Relaxed surfaces of CaIn (Pm-3m)

Miller indices refer to the conventional cell with roughly a = 3.8 Å. A slab's termination, or an adsorbate's site, needn't be the most stable one. Unless it was free, the lattice is the bulk crystal's, which may come from another functional.

A (110) slab (6 Ca and 6 In atoms), relaxed in r2SCAN+rVV10:
12
Lattice="3.8176 0 0 0 5.3989 0 0 0 28.5173" pbc="T T F"
Ca 0 0 7.215
In 1.909 2.699 7.642
In 1.909 0 9.882
Ca 0 2.699 10.343
Ca 0 0 12.731
In 1.909 2.699 13.121
In 1.909 0 15.396
Ca 0 2.699 15.786
Ca 0 0 18.174
In 1.909 2.699 18.635
In 1.909 0 20.875
Ca 0 2.699 21.303

A (211) slab (10 Ca and 10 In atoms), relaxed in r2SCAN+rVV10:
20
Lattice="5.3989 0 0 0 6.6123 0 0 0 29.0468" pbc="T T F"
Ca 0 0.088 7.511
In 0 3.348 7.78
In 2.699 1.466 8.746
Ca 2.699 4.673 8.95
Ca 0 2.028 10.728
In 0 5.269 10.663
In 2.699 3.478 12.024
Ca 2.699 0.108 12.09
Ca 0 4.306 13.808
In 0 0.963 13.907
In 2.699 5.65 15.139
Ca 2.699 2.306 15.239
In 0 3.134 17.023
Ca 0 6.505 16.957
Ca 2.699 4.585 18.319
In 2.699 1.343 18.383
Ca 0 1.939 20.097
In 0 5.147 20.3
In 2.699 3.265 21.267
Ca 2.699 6.524 21.536

A (321) slab (15 Ca and 15 In atoms), relaxed in r2SCAN+rVV10:
30
Lattice="6.6123 0 0 2.2041 8.247 0 0 0 29.3042" pbc="T T F"
Ca 0.148 0.079 7.424
In 5.645 7.784 7.722
Ca 7.085 5.04 8.28
In 3.745 5.565 8.526
Ca 3.861 2.403 9.081
In 7.175 2.253 9.649
In 7.608 7.872 10.386
Ca 4.336 7.705 10.758
In 5.373 4.491 11.277
Ca 2.106 4.793 11.558
In 3.454 1.889 12.504
Ca 6.698 1.768 12.669
Ca 6.503 7.028 13.591
In 3.202 7.094 13.776
In 1.102 4.123 14.652
Ca 4.408 4.123 14.652
In 5.614 1.153 15.528
Ca 2.313 1.219 15.713
Ca 2.119 6.479 16.636
In 5.362 6.358 16.8
Ca 6.711 3.454 17.746
In 3.444 3.756 18.027
Ca 4.481 0.542 18.546
In 1.209 0.375 18.919
In 1.641 5.994 19.655
Ca 4.955 5.844 20.223
In 5.071 2.682 20.779
Ca 1.732 3.207 21.025
In 3.171 0.463 21.582
Ca 8.669 8.168 21.88

A (221) slab (24 Ca and 24 In atoms), relaxed in r2SCAN+rVV10:
48
Lattice="8.5364 0 0 -3.4146 10.2437 0 0 0 30.2905" pbc="T T F"
Ca 8.414 0.295 7.618
Ca 3.435 1.728 8.328
In 0.631 3.41 8.251
In -0.774 8.812 8.338
Ca 1.714 6.5 8.721
In 2.223 9.671 9.261
In 4.322 4.582 9.598
Ca 5.134 7.731 10.003
Ca 6.811 2.398 10.186
In -0.998 5.531 10.207
In 1.165 0.583 10.57
Ca 1.634 3.699 11.325
Ca -0.003 8.555 11.478
In 4.08 1.535 11.645
In 2.759 6.67 11.957
Ca 3.376 9.899 12.451
Ca 5.181 4.595 12.684
In 5.719 7.783 13.274
In -0.701 2.72 13.429
Ca -0.049 5.908 13.688
Ca 1.74 0.565 13.878
In 2.329 3.743 14.488
In 0.99 8.918 14.689
Ca 5.109 1.813 15.008
Ca 3.427 6.723 15.283
In 4.132 9.862 15.601
In 6.207 4.794 15.802
Ca -1.74 7.971 16.413
Ca 0.049 2.629 16.603
In 0.701 5.816 16.861
In 2.817 0.754 17.017
Ca 3.356 3.942 17.606
Ca 1.746 8.882 17.84
In 5.778 1.866 18.334
In 4.456 7.002 18.646
Ca 5.124 10.225 18.812
Ca 6.903 4.838 18.966
In -1.165 7.953 19.72
In 0.998 3.006 20.083
Ca 1.725 6.138 20.104
Ca 3.403 0.805 20.288
In 4.214 3.955 20.692
In 2.899 9.109 21.029
Ca 6.822 2.036 21.57
In -0.631 5.127 22.04
Ca 5.101 6.809 21.962
In -2.641 9.968 21.952
Ca 0.122 8.241 22.672
